Relaxed crystal structures

Pd3PtB2 (P21), relaxed in r2SCAN:
{"group": "P2_1", "cell": {"a": 4.626, "b": 5.235, "c": 6.345, "beta": 89.94}, "sites": [["Pt", "2a", 0.0066, 0.344, 0.8722], ["Pd", "2a", 0.0046, 0.3337, 0.3779], ["Pd", "2a", 0.5003, 0.6592, 0.8743], ["Pd", "2a", 0.4932, 0.6501, 0.3758], ["B", "2a", 0.7641, 0.0017, 0.876], ["B", "2a", 0.7481, -0.0077, 0.3734]]}

Pd3PtB2 (Pm), relaxed in r2SCAN:
{"group": "Pm", "cell": {"a": 4.638, "b": 3.181, "c": 5.214, "beta": 91.02}, "sites": [["Pt", "1a", 0.255, 0, 0.34], ["Pd", "1a", 0.7474, 0, 0.6563], ["Pd", "1b", 0.243, 0.5, 0.8387], ["Pd", "1b", 0.7546, 0.5, 0.153], ["B", "1a", 0.0024, 0, 0.0004], ["B", "1b", 0.4904, 0.5, 0.4928]]}

Pd3B (C2/m), relaxed in r2SCAN:
{"group": "C2/m", "cell": {"a": 5.188, "b": 8.915, "c": 4.897, "beta": 110.15}, "sites": [["Pd", "4i", 0.2562, 0, 0.2556], ["Pd", "8j", 0.2488, 0.335, 0.254], ["B", "4g", 0, 0.1662, 0]]}

Pd2B (P-3m1), relaxed in r2SCAN:
{"group": "P-3m1", "cell": {"a": 3.123, "c": 4.543}, "sites": [["Pd", "2d", "1/3", "2/3", 0.2474], ["B", "1a", 0, 0, 0]]}

Pd6In2B (Fm-3m), relaxed in r2SCAN:
{"group": "Fm-3m", "cell": {"a": 8.168}, "sites": [["Pd", "24e", 0.2544, 0, 0], ["In", "8c", 0.25, 0.25, 0.25], ["B", "4a", 0, 0, 0]]}

Pd6In2BH (Fm-3m), relaxed in r2SCAN:
{"group": "Fm-3m", "cell": {"a": 8.23}, "sites": [["Pd", "24e", 0.2525, 0, 0], ["In", "8c", 0.25, 0.25, 0.25], ["B", "4a", 0, 0, 0], ["H", "4b", 0.5, 0.5, 0.5]]}

Pd6Sn2B (Fm-3m), relaxed in r2SCAN:
{"group": "Fm-3m", "cell": {"a": 8.208}, "sites": [["Pd", "24e", 0.2532, 0, 0], ["Sn", "8c", 0.25, 0.25, 0.25], ["B", "4a", 0, 0, 0]]}

Pd6Pb2B (Fm-3m), relaxed in r2SCAN:
{"group": "Fm-3m", "cell": {"a": 8.342}, "sites": [["Pd", "24e", 0.2521, 0, 0], ["Pb", "8c", 0.25, 0.25, 0.25], ["B", "4a", 0, 0, 0]]}

Pd6Ga2B (Fm-3m), relaxed in PBEsol:
{"group": "Fm-3m", "cell": {"a": 7.939}, "sites": [["Pd", "24e", 0.2557, 0, 0], ["Ga", "8c", 0.25, 0.25, 0.25], ["B", "4a", 0, 0, 0]]}

Pd6InSnB (F-43m), relaxed in r2SCAN:
{"group": "F-43m", "cell": {"a": 8.186}, "sites": [["Pd", "24f", 0.2537, 0, 0], ["In", "4c", 0.25, 0.25, 0.25], ["Sn", "4d", 0.75, 0.75, 0.75], ["B", "4a", 0, 0, 0]]}

Pd6InBBi (F-43m), relaxed in PBEsol:
{"group": "F-43m", "cell": {"a": 8.226}, "sites": [["Pd", "24f", 0.2537, 0, 0], ["In", "4c", 0.25, 0.25, 0.25], ["Bi", "4d", 0.75, 0.75, 0.75], ["B", "4a", 0, 0, 0]]}

Pd5B2 (C2/c), relaxed in PBEsol:
{"group": "C2/c", "cell": {"a": 12.719, "b": 4.937, "c": 5.455, "beta": 97.18}, "sites": [["Pd", "8f", 0.0956, 0.0944, 0.4203], ["Pd", "8f", 0.2131, 0.5723, 0.3134], ["Pd", "4e", 0, 0.572, 0.25], ["B", "8f", 0.1143, 0.2975, 0.0785]]}
